Relaxed structures from a DFT study of an O vacancy near the interface of amorphous Al2O3 on β-Ga2O3(-201)

They can include metastable forms and reference structures, such as a clean host or a free molecule. Learned potentials proposed many of the starting structures, and made any amorphous part.

A periodic cell (Al48Ga60O161, charge +1, net moment 1 μB), relaxed in r2SCAN:
269
Lattice="10.5862 0 0 0.3246 10.5813 0 0 0 25.3893" pbc="T T T"
Al 0.468 9.934 0.021
Ga 5.978 8.675 0.123
Ga 3.686 6.654 0.209
Ga 9.891 2.252 0.347
Ga 7.836 0.135 0.415
Ga 1.698 4.235 0.431
O 3.383 4.854 0.837
O 5.453 6.938 0.796
O 0.995 2.676 1.099
O 0.4 5.507 1.09
O 7.606 9.074 1.053
O 4.774 9.944 1.114
O 9.601 0.462 1.185
O 3.894 1.907 1.244
O 6.222 4.011 1.171
O 8.393 6.125 1.176
O 6.673 1.419 1.293
O 2.621 7.678 1.296
O 10.491 8.482 1.32
O 1.859 10.422 1.316
O 8.83 3.376 1.425
Ga 6.469 5.875 2.015
Ga 4.354 3.755 2.083
Ga 2.093 1.596 2.222
Ga 1.046 7.172 2.239
Ga 8.698 8.012 2.182
Ga 3.224 9.268 2.158
Ga 5.089 0.78 2.412
Ga 7.296 2.884 2.49
Ga 9.399 4.921 2.485
Ga 10.848 10.101 2.622
O 4.955 5.298 3.138
O 2.786 3.194 3.191
O 7.134 7.347 3.168
O 3.331 0.379 3.298
O 5.525 2.516 3.339
O 9.905 6.697 3.266
O 7.686 4.62 3.378
O 2.074 6.025 3.448
O 4.291 8.189 3.433
O 1.494 8.822 3.411
O 0.657 1.053 3.494
O 9.274 9.433 3.478
O 6.464 10.256 3.537
O 8.366 1.767 3.643
O 10.528 3.898 3.608
Ga 3.794 6.488 3.942
Ga 5.999 8.527 4.005
Ga 1.669 4.346 4.068
Ga 7.811 0.099 4.156
Ga 10.061 2.224 4.235
Ga 3.182 0.526 5.14
Ga 9.763 6.891 5.118
Ga 5.373 2.642 5.181
Ga 7.579 4.751 5.216
Ga 1.381 8.966 5.238
O 4.873 0.965 5.738
O 9.295 5.197 5.735
O 7.086 3.054 5.76
O 0.847 7.299 5.764
O 3.055 9.449 5.775
O 4.228 3.84 5.939
O 3.675 6.606 5.864
O 8.613 8.053 5.949
O 5.866 8.704 5.9
O 7.679 0.276 6.012
O 2.027 1.719 5.967
O 1.481 4.499 5.951
O 6.429 5.945 5.954
O 10.793 10.203 5.987
Ga 4.864 5.38 6.944
Ga 1.939 6.258 6.946
Ga 4.108 8.345 6.933
Ga 2.682 3.263 6.961
Ga 7.058 7.481 6.963
Ga 9.225 9.588 6.973
Ga 6.232 10.45 6.96
Ga 0.576 1.064 7.064
Ga 7.962 2.006 7.096
Ga 10.321 4.289 7.061
O 9.334 0.873 7.945
O 0.83 2.893 7.934
O 8.738 3.571 7.908
O 3.108 5.013 7.981
O 5.292 7.115 7.972
O 2.555 7.772 7.97
O 7.473 9.234 7.986
O 4.726 9.867 7.992
O 6.48 1.412 8.057
O 0.389 5.725 8.058
O 3.689 2.183 8.201
O 5.913 4.294 8.19
O 8.115 6.407 8.195
O 10.285 8.559 8.212
O 1.578 0.032 8.254
Ga 3.278 0.485 8.794
Ga 5.353 2.662 8.812
Ga 7.585 4.758 8.8
Ga 9.771 6.902 8.816
Ga 1.406 8.927 8.804
Ga 0.772 3.056 9.848
Ga 5.164 7.269 9.845
Ga 9.193 0.935 9.856
Ga 2.968 5.171 9.859
Ga 7.337 9.385 9.857
O 0.315 1.358 10.366
O 2.478 3.473 10.366
O 4.671 5.59 10.409
O 6.867 7.693 10.397
O 9.044 9.828 10.376
O 5.847 0.008 10.604
O 3.122 0.65 10.634
O 8.021 2.144 10.587
O 10.193 4.264 10.587
O 3.996 8.458 10.609
O 1.252 9.098 10.643
O 5.273 2.787 10.659
O 7.467 4.904 10.653
O 1.818 6.362 10.653
O 9.662 7.019 10.665
Ga 1.349 0.292 11.632
Ga 6.472 1.545 11.645
Ga 4.637 9.996 11.643
Ga 3.518 2.425 11.668
Ga 8.654 3.678 11.654
Ga 5.684 4.547 11.709
Ga 0.251 5.785 11.682
Ga 7.88 6.654 11.709
Ga 2.451 7.886 11.678
Ga 10.078 8.758 11.672
O 1.967 1.83 12.621
O 4.108 3.977 12.65
O 8.516 8.202 12.65
O 10.695 10.313 12.612
O 4.725 1.185 12.712
O 6.922 3.31 12.721
O 6.315 6.084 12.687
O 2.87 9.624 12.669
O 7.521 0.461 12.811
O 9.711 2.59 12.798
O 1.292 4.688 12.827
O 9.112 5.43 12.754
O 0.679 7.551 12.784
O 5.684 8.917 12.822
O 3.462 6.854 12.94
Ga 9.21 0.922 13.354
Ga 0.809 3.019 13.393
Ga 7.36 9.374 13.422
Ga 2.952 5.166 13.461
Ga 5.156 7.283 13.473
Al 2.789 9.744 14.445
Al 4.664 1.219 14.522
Al 6.883 3.392 14.531
Al 9.134 5.508 14.59
Al 0.56 7.653 14.607
O 4.45 10.158 14.931
O 6.296 1.768 14.983
O 1.292 0.265 15.135
O 8.546 3.883 15.051
O 0.186 5.98 15.103
O 9.082 0.995 15.182
O 0.731 2.932 15.215
O 5.662 4.544 15.197
O 2.164 8.245 15.159
O 3.519 2.321 15.347
O 2.872 5.059 15.263
O 8.007 6.691 15.301
O 5.33 7.384 15.312
O 7.261 9.507 15.255
O 9.982 8.769 15.393
Al 6.432 6.082 15.921
Al 1.85 1.73 16.011
Al 7.298 0.693 16.121
Al 4.06 3.907 16.097
Al 9.634 2.748 16.212
Al 5.557 9.067 16.169
Al 10.496 10.368 16.174
Al 1.353 5.165 16.448
Al 8.457 8.305 16.428
O 7.964 2.279 17.046
Al 2.339 8.32 16.971
O 5.636 0.146 17.053
O 0.106 1.39 17.12
O 10.471 4.186 17.183
O 8.717 10.218 17.236
O 1.497 6.792 17.339
O 6.746 8.09 17.335
O 3.948 9.061 17.258
O 2.645 4.178 17.427
O 6.934 5.252 17.387
O 1.037 9.473 17.447
O 2.603 1.049 17.546
O 5.092 3.52 17.657
O 9.307 7.196 17.699
Al 4.09 0.154 17.92
Al 6.971 3.408 18.087
Al 1.075 0.441 18.287
Al 8.212 5.941 18.362
Al 3.809 4.114 18.721
Al 0.323 7.417 18.69
Al 7.789 0.53 18.829
Al 10.214 4.099 18.918
O 8.461 4.251 18.985
Al 6.624 8.265 19.113
O 6.623 1.911 19.162
O 10.701 5.742 19.555
O 2.103 7.903 19.62
O 4.369 0.44 19.67
O 4.175 5.557 19.663
O 7.482 6.801 19.72
O 4.923 8.334 19.717
O 7.541 9.626 19.712
O 9.141 0.683 19.896
O 0.464 2.866 19.856
O 10.299 8.58 19.924
O 1.166 0.17 19.955
O 3.491 2.934 19.999
Al 3.606 7.17 20.117
Al 5.217 2.061 20.282
Al 1.942 3.059 20.816
Al 1.233 9.101 20.846
Al 4.413 9.708 20.798
Al 10.528 1.27 20.903
Al 9.056 9.596 20.869
O 5.819 3.713 20.974
Al 5.032 5.292 21.339
Al 0.33 5.813 21.303
Al 7.989 6.486 21.393
O 1.668 4.65 21.67
O 9.246 5.231 21.843
O 4.086 6.853 21.806
O 2.913 9.42 21.77
O 8.647 8.023 21.927
O 10.603 10.233 21.926
O 5.401 1.469 21.984
O 1.575 1.816 21.955
O 0.909 7.314 22.004
O 6.41 6.233 22.078
O 5.537 9.312 22.098
O 9.5 2.204 22.245
O 8.145 10.539 22.328
Al 6.161 0.061 22.752
Al 5.615 3.131 22.765
O 4.297 4.404 22.774
Al 5.485 7.631 22.827
Al 8.9 3.732 22.9
Al 9.265 0.638 23.213
Al 2.653 4.75 23.167
O 7.202 3.701 23.498
Al 3.107 9.398 23.557
Al 1.744 1.709 23.675
Al 0.98 7.359 23.735
Al 8.629 8.283 23.674
O 6.921 7.954 24
O 3.06 0.52 24.107
O 2.07 3.395 24.153
O 2.19 6.114 24.229
O 4.269 8.142 24.199
O 9.868 7.033 24.251
O 1.531 8.939 24.27
O 0.244 1.02 24.367
O 5.283 2.415 24.42
O 9.761 4.134 24.423
O 9.414 9.72 24.412
O 6.209 10.494 24.515
O 8.265 1.669 24.692
Al 4.494 0.97 25.141
Al 6.834 2.882 25.146
Al 9.586 5.649 25.305

A periodic cell (Al48Ga60O161), relaxed in r2SCAN:
269
Lattice="10.5862 0 0 0.3246 10.5813 0 0 0 25.3893" pbc="T T T"
Al 0.482 9.937 0.03
Ga 5.992 8.681 0.12
Ga 9.897 2.316 0.193
Ga 3.701 6.656 0.212
Ga 7.861 0.159 0.452
Ga 1.725 4.231 0.49
O 3.425 4.838 0.806
O 5.475 6.935 0.775
O 7.635 9.075 1.02
O 0.968 2.669 1.109
O 6.303 4.003 1.135
O 0.433 5.526 1.068
O 4.784 9.944 1.101
O 9.62 0.5 1.181
O 3.887 1.899 1.237
O 8.412 6.081 1.181
O 6.641 1.43 1.26
O 2.632 7.68 1.284
O 10.51 8.498 1.318
O 1.886 10.405 1.282
O 9.01 3.241 1.651
Ga 6.467 5.9 2.038
Ga 4.318 3.763 2.134
Ga 2.14 1.558 2.194
Ga 8.703 8.079 2.229
Ga 3.245 9.252 2.179
Ga 1.076 7.18 2.268
Ga 5.09 0.772 2.437
Ga 7.208 2.916 2.503
Ga 9.375 5.064 2.566
Ga 10.889 10.068 2.623
Ga 9.949 2.346 3.144
O 2.739 3.212 3.132
O 4.949 5.311 3.114
O 7.137 7.38 3.148
O 3.336 0.368 3.297
O 5.472 2.541 3.341
O 9.907 6.781 3.291
O 0.632 1.1 3.398
O 7.654 4.66 3.368
O 2.099 6.004 3.426
O 4.325 8.169 3.406
O 1.53 8.827 3.415
O 9.278 9.488 3.443
O 6.499 10.252 3.509
O 8.271 1.8 3.64
O 10.521 4.012 3.617
Ga 3.796 6.494 3.987
Ga 6.006 8.545 4.048
Ga 1.673 4.333 4.124
Ga 7.832 0.122 4.208
Ga 3.199 0.545 5.17
Ga 5.39 2.659 5.233
Ga 7.576 4.764 5.242
Ga 9.763 6.895 5.196
Ga 1.383 8.975 5.275
O 4.912 0.96 5.703
O 9.279 5.205 5.74
O 0.873 7.285 5.734
O 3.082 9.444 5.728
O 7.095 3.079 5.767
O 2.082 1.786 5.903
O 4.235 3.872 5.938
O 6.417 5.975 5.948
O 3.681 6.627 5.875
O 5.859 8.719 5.913
O 10.749 10.172 5.931
O 7.669 0.258 6.023
O 1.525 4.523 5.958
O 8.595 8.075 5.953
Ga 0.359 1.311 6.756
Ga 2.689 3.278 6.998
Ga 10.309 4.105 7.008
Ga 4.86 5.405 6.961
Ga 1.899 6.256 6.99
Ga 7.049 7.503 6.981
Ga 4.093 8.377 6.958
Ga 9.226 9.608 7.016
Ga 6.245 10.501 7.006
Ga 8.134 2.023 7.055
O 9.242 0.727 8.048
O 6.537 1.467 8.01
O 0.997 2.987 8.039
O 3.131 5.066 8.004
O 0.34 5.677 7.996
O 5.279 7.144 7.988
O 2.511 7.829 7.951
O 7.433 9.228 8.01
O 4.684 9.927 7.977
O 1.484 0.142 8.127
O 8.74 3.576 8.05
O 3.736 2.214 8.204
O 5.898 4.337 8.222
O 8.087 6.436 8.227
O 10.264 8.528 8.218
Ga 3.168 0.545 8.727
Ga 1.364 9.05 8.736
Ga 5.407 2.661 8.808
Ga 7.58 4.777 8.826
Ga 9.786 6.856 8.807
Ga 9.2 0.909 9.886
Ga 0.807 3.056 9.878
Ga 2.994 5.159 9.871
Ga 5.184 7.256 9.855
Ga 7.356 9.366 9.87
O 0.31 1.371 10.425
O 2.511 3.483 10.44
O 6.87 7.688 10.443
O 9.04 9.805 10.45
O 4.684 5.594 10.455
O 5.871 0 10.615
O 3.114 0.648 10.607
O 10.223 4.246 10.65
O 4.015 8.444 10.613
O 1.261 9.111 10.615
O 8.045 2.118 10.653
O 5.303 2.784 10.669
O 7.475 4.904 10.694
O 1.831 6.344 10.663
O 9.671 6.994 10.672
Ga 1.36 0.286 11.623
Ga 2.459 7.885 11.639
Ga 4.642 9.994 11.603
Ga 6.488 1.534 11.651
Ga 3.541 2.417 11.673
Ga 8.675 3.662 11.668
Ga 5.707 4.536 11.727
Ga 0.267 5.771 11.689
Ga 7.897 6.635 11.727
Ga 10.092 8.738 11.671
O 10.717 10.287 12.641
O 4.734 1.175 12.712
O 1.995 1.809 12.654
O 6.935 3.302 12.749
O 4.141 3.96 12.691
O 6.33 6.073 12.729
O 8.537 8.173 12.688
O 2.88 9.616 12.659
O 9.123 5.419 12.786
O 0.691 7.542 12.78
O 5.679 8.927 12.832
O 7.52 0.456 12.852
O 9.717 2.59 12.854
O 1.303 4.69 12.867
O 3.46 6.859 12.945
Ga 9.225 0.904 13.349
Ga 0.831 3.007 13.395
Ga 7.366 9.356 13.41
Ga 2.974 5.163 13.458
Ga 5.157 7.285 13.46
Al 2.792 9.737 14.427
Al 4.669 1.212 14.513
Al 6.887 3.381 14.54
Al 9.14 5.493 14.604
Al 0.563 7.643 14.59
O 4.448 10.156 14.946
O 6.295 1.76 15.008
O 8.542 3.873 15.091
O 0.19 5.978 15.121
O 1.297 0.247 15.151
O 9.087 0.985 15.191
O 0.744 2.925 15.229
O 5.667 4.529 15.217
O 2.166 8.238 15.152
O 2.885 5.058 15.27
O 8.016 6.676 15.326
O 5.333 7.377 15.311
O 7.265 9.49 15.256
O 3.528 2.31 15.355
O 9.991 8.754 15.399
Al 6.431 6.072 15.919
Al 1.863 1.72 16.008
Al 7.311 0.668 16.107
Al 4.065 3.899 16.092
Al 9.643 2.729 16.213
Al 5.564 9.052 16.159
Al 10.504 10.354 16.169
Al 1.358 5.153 16.439
Al 8.462 8.291 16.42
Al 2.343 8.305 16.952
O 5.65 0.122 17.067
O 0.109 1.373 17.13
O 7.976 2.245 17.082
O 10.472 4.177 17.189
O 8.726 10.196 17.235
O 6.75 8.073 17.337
O 3.95 9.042 17.259
O 2.641 4.162 17.428
O 6.923 5.245 17.398
O 1.511 6.778 17.35
O 2.61 1.034 17.546
O 1.042 9.448 17.455
O 5.09 3.507 17.667
O 9.31 7.188 17.708
Al 4.094 0.134 17.908
Al 6.968 3.4 18.089
Al 1.085 0.42 18.278
Al 8.204 5.941 18.362
Al 3.803 4.105 18.717
Al 0.327 7.418 18.683
Al 7.791 0.541 18.803
Al 10.208 4.102 18.917
O 8.456 4.253 18.996
Al 6.625 8.267 19.106
O 6.617 1.909 19.171
O 10.695 5.741 19.565
O 2.099 7.899 19.635
O 4.36 0.431 19.661
O 4.164 5.549 19.662
O 7.479 6.802 19.727
O 4.922 8.328 19.711
O 7.54 9.63 19.703
O 9.131 0.685 19.895
O 0.45 2.871 19.868
O 10.298 8.58 19.922
O 1.161 0.17 19.952
O 3.477 2.929 19.997
Al 3.606 7.166 20.11
Al 5.202 2.049 20.266
Al 1.933 3.067 20.816
Al 1.231 9.099 20.842
Al 4.411 9.701 20.79
Al 10.524 1.271 20.888
Al 9.049 9.596 20.85
O 5.796 3.705 20.968
Al 5.02 5.287 21.338
Al 0.321 5.814 21.309
Al 7.982 6.488 21.398
O 1.65 4.647 21.685
O 4.088 6.853 21.799
O 2.912 9.421 21.767
O 9.235 5.226 21.871
O 8.649 8.022 21.928
O 10.601 10.236 21.917
O 5.383 1.452 21.966
O 1.577 1.819 21.952
O 0.898 7.314 22.009
O 6.405 6.219 22.083
O 5.54 9.299 22.083
O 9.49 2.203 22.251
O 8.14 10.534 22.323
Al 6.153 0.052 22.741
Al 5.575 3.112 22.744
O 4.269 4.393 22.763
Al 5.484 7.627 22.824
Al 8.852 3.72 22.893
Al 9.268 0.616 23.192
Al 2.634 4.745 23.183
O 7.157 3.67 23.477
Al 3.106 9.391 23.553
Al 1.758 1.708 23.667
Al 0.985 7.36 23.739
Al 8.632 8.288 23.677
O 6.924 7.954 23.99
O 3.053 0.511 24.104
O 2.032 3.399 24.175
O 2.198 6.124 24.222
O 9.868 7.022 24.247
O 4.27 8.14 24.19
O 0.243 1.035 24.343
O 1.526 8.945 24.258
O 5.221 2.397 24.395
O 9.429 9.729 24.407
O 9.676 4.086 24.481
O 6.198 10.488 24.495
O 8.246 1.687 24.697
Al 6.761 2.844 25.121
Al 4.485 0.935 25.154
Al 9.611 5.655 25.323

A periodic cell (Al48Ga60O161, charge +1, net moment 1 μB), relaxed in r2SCAN:
269
Lattice="10.5862 0 0 0.3246 10.5813 0 0 0 25.3893" pbc="T T T"
Al 0.486 9.944 0.026
Ga 5.996 8.682 0.117
Ga 9.896 2.334 0.154
Ga 3.701 6.658 0.2
Ga 7.866 0.162 0.448
Ga 1.72 4.234 0.485
O 3.416 4.843 0.818
O 5.472 6.939 0.782
O 7.632 9.086 1.034
O 0.95 2.679 1.132
O 6.295 4.003 1.138
O 0.424 5.527 1.073
O 4.788 9.942 1.112
O 9.623 0.513 1.194
O 3.885 1.898 1.239
O 8.409 6.085 1.179
O 6.646 1.428 1.269
O 2.637 7.673 1.294
O 10.511 8.504 1.326
O 1.892 10.404 1.285
O 8.997 3.255 1.618
Ga 6.469 5.9 2.029
Ga 4.319 3.762 2.127
Ga 2.147 1.554 2.194
Ga 8.706 8.085 2.225
Ga 3.253 9.248 2.172
Ga 1.076 7.175 2.257
Ga 5.1 0.767 2.426
Ga 7.213 2.915 2.499
Ga 9.376 5.061 2.554
Ga 0.311 10.068 2.622
Ga 9.972 2.333 3.043
O 4.954 5.306 3.119
O 2.746 3.203 3.153
O 7.146 7.377 3.153
O 3.343 0.366 3.303
O 5.476 2.536 3.337
O 9.91 6.779 3.285
O 0.644 1.097 3.405
O 7.658 4.658 3.367
O 2.088 6.005 3.441
O 4.323 8.174 3.424
O 1.534 8.825 3.421
O 9.292 9.487 3.466
O 6.504 10.264 3.53
O 8.302 1.818 3.637
O 10.504 3.994 3.616
Ga 3.797 6.489 3.971
Ga 6.016 8.547 4.036
Ga 1.654 4.329 4.11
Ga 7.845 0.144 4.194
Ga 3.198 0.535 5.163
Ga 5.375 2.655 5.21
Ga 7.582 4.759 5.23
Ga 9.766 6.91 5.17
Ga 1.393 8.97 5.268
O 4.9 0.964 5.723
O 9.286 5.218 5.736
O 7.082 3.072 5.76
O 0.869 7.293 5.754
O 3.08 9.445 5.76
O 4.221 3.859 5.933
O 6.426 5.965 5.948
O 3.681 6.615 5.873
O 5.871 8.717 5.912
O 7.687 0.283 6.026
O 2.05 1.737 5.953
O 1.496 4.506 5.963
O 8.607 8.083 5.951
O 10.793 10.196 5.976
Ga 0.544 1.115 7.012
Ga 2.684 3.267 6.983
Ga 10.313 4.229 7.044
Ga 4.866 5.392 6.954
Ga 1.929 6.255 6.973
Ga 7.06 7.495 6.976
Ga 4.111 8.359 6.954
Ga 9.236 9.607 7.001
Ga 6.247 10.475 6.988
Ga 8.028 2.025 7.084
O 9.327 0.826 7.987
O 6.511 1.44 8.044
O 0.889 2.907 7.976
O 8.737 3.583 7.972
O 3.118 5.029 7.995
O 0.372 5.706 8.037
O 5.292 7.129 7.982
O 2.546 7.791 7.967
O 7.469 9.24 8.001
O 4.721 9.892 7.993
O 1.564 0.059 8.223
O 3.716 2.193 8.203
O 5.908 4.316 8.202
O 8.107 6.425 8.208
O 10.286 8.545 8.216
Ga 3.256 0.508 8.786
Ga 5.38 2.667 8.818
Ga 7.58 4.775 8.819
Ga 9.78 6.885 8.821
Ga 1.399 8.96 8.796
Ga 9.201 0.926 9.876
Ga 0.788 3.054 9.868
Ga 2.981 5.165 9.871
Ga 5.174 7.266 9.856
Ga 7.348 9.378 9.87
O 0.32 1.359 10.396
O 2.495 3.473 10.394
O 4.68 5.592 10.43
O 6.871 7.691 10.419
O 9.049 9.817 10.405
O 5.858 0.006 10.612
O 3.124 0.65 10.635
O 8.034 2.134 10.618
O 10.208 4.257 10.616
O 4.003 8.455 10.614
O 1.258 9.101 10.643
O 5.288 2.787 10.668
O 7.471 4.907 10.676
O 1.825 6.356 10.659
O 9.667 7.009 10.673
Ga 1.356 0.29 11.641
Ga 4.643 9.995 11.636
Ga 6.481 1.541 11.652
Ga 3.53 2.423 11.677
Ga 8.665 3.672 11.664
Ga 5.695 4.543 11.721
Ga 0.259 5.778 11.69
Ga 7.888 6.646 11.723
Ga 2.457 7.884 11.67
Ga 10.085 8.749 11.679
O 1.982 1.822 12.642
O 10.706 10.301 12.631
O 4.732 1.181 12.717
O 6.929 3.305 12.736
O 4.123 3.971 12.67
O 6.323 6.079 12.71
O 8.526 8.19 12.669
O 2.877 9.62 12.672
O 7.523 0.458 12.83
O 9.716 2.59 12.824
O 1.299 4.688 12.845
O 9.117 5.423 12.772
O 0.685 7.544 12.787
O 5.684 8.919 12.831
O 3.463 6.855 12.945
Ga 9.218 0.915 13.356
Ga 0.819 3.015 13.399
Ga 7.365 9.366 13.42
Ga 2.962 5.165 13.464
Ga 5.158 7.283 13.472
Al 2.791 9.739 14.444
Al 4.667 1.214 14.522
Al 6.884 3.385 14.537
Al 9.136 5.497 14.6
Al 0.562 7.645 14.603
O 4.451 10.155 14.943
O 6.297 1.762 14.998
O 1.294 0.255 15.146
O 8.543 3.875 15.073
O 0.188 5.975 15.114
O 9.084 0.99 15.19
O 0.737 2.93 15.226
O 5.663 4.535 15.207
O 2.165 8.238 15.159
O 2.878 5.058 15.27
O 8.011 6.681 15.315
O 5.331 7.378 15.315
O 7.263 9.497 15.258
O 3.523 2.315 15.351
O 9.986 8.759 15.398
Al 6.431 6.074 15.921
Al 1.856 1.725 16.01
Al 7.305 0.677 16.115
Al 4.061 3.901 16.094
Al 9.637 2.735 16.216
Al 5.562 9.056 16.165
Al 10.499 10.358 16.174
Al 1.353 5.154 16.444
Al 8.459 8.295 16.424
Al 2.342 8.307 16.964
O 5.646 0.131 17.063
O 0.107 1.379 17.128
O 7.97 2.257 17.071
O 10.466 4.18 17.188
O 8.722 10.203 17.237
O 1.502 6.78 17.347
O 6.747 8.077 17.335
O 3.949 9.048 17.26
O 2.637 4.164 17.427
O 6.927 5.245 17.393
O 2.608 1.039 17.545
O 1.04 9.456 17.452
O 5.088 3.512 17.663
O 9.306 7.189 17.704
Al 4.092 0.141 17.911
Al 6.966 3.402 18.089
Al 1.083 0.425 18.278
Al 8.204 5.939 18.362
Al 3.801 4.107 18.717
Al 0.321 7.415 18.683
Al 7.785 0.535 18.812
Al 10.204 4.099 18.918
O 8.452 4.252 18.997
Al 6.621 8.263 19.107
O 6.616 1.909 19.168
O 10.691 5.74 19.563
O 2.099 7.9 19.628
O 4.36 0.432 19.664
O 4.162 5.55 19.664
O 7.475 6.8 19.725
O 4.921 8.327 19.714
O 7.536 9.626 19.707
O 9.126 0.681 19.901
O 0.448 2.868 19.866
O 10.297 8.578 19.921
O 1.158 0.17 19.951
O 3.477 2.929 19.996
Al 3.603 7.166 20.111
Al 5.202 2.05 20.267
Al 1.932 3.065 20.811
Al 1.231 9.098 20.837
Al 9.049 9.59 20.849
Al 4.409 9.7 20.79
Al 10.523 1.27 20.886
O 5.796 3.705 20.97
Al 5.017 5.287 21.337
Al 0.32 5.813 21.307
Al 7.979 6.486 21.395
O 1.646 4.643 21.686
O 4.084 6.852 21.803
O 2.908 9.419 21.765
O 1.577 1.819 21.949
O 9.233 5.227 21.868
O 8.649 8.019 21.926
O 10.601 10.234 21.919
O 5.387 1.453 21.969
O 0.901 7.311 22.007
O 6.403 6.219 22.084
O 5.53 9.3 22.091
O 9.488 2.201 22.253
O 8.138 10.521 22.332
Al 6.15 0.051 22.743
Al 5.574 3.115 22.742
O 4.267 4.392 22.766
Al 5.482 7.625 22.823
Al 8.849 3.723 22.881
Al 9.266 0.613 23.184
Al 2.63 4.742 23.181
O 7.158 3.675 23.478
Al 3.107 9.388 23.548
Al 1.763 1.706 23.659
Al 0.984 7.361 23.735
Al 8.632 8.297 23.67
O 6.926 7.957 23.993
O 3.053 0.508 24.104
O 2.031 3.394 24.182
O 2.192 6.118 24.229
O 9.868 7.03 24.248
O 4.268 8.135 24.195
O 0.246 1.039 24.346
O 1.528 8.944 24.261
O 5.221 2.402 24.398
O 9.429 9.735 24.417
O 9.682 4.091 24.47
O 6.197 10.49 24.502
O 8.242 1.69 24.696
Al 4.484 0.941 25.147
Al 6.762 2.852 25.116
Al 9.605 5.661 25.314
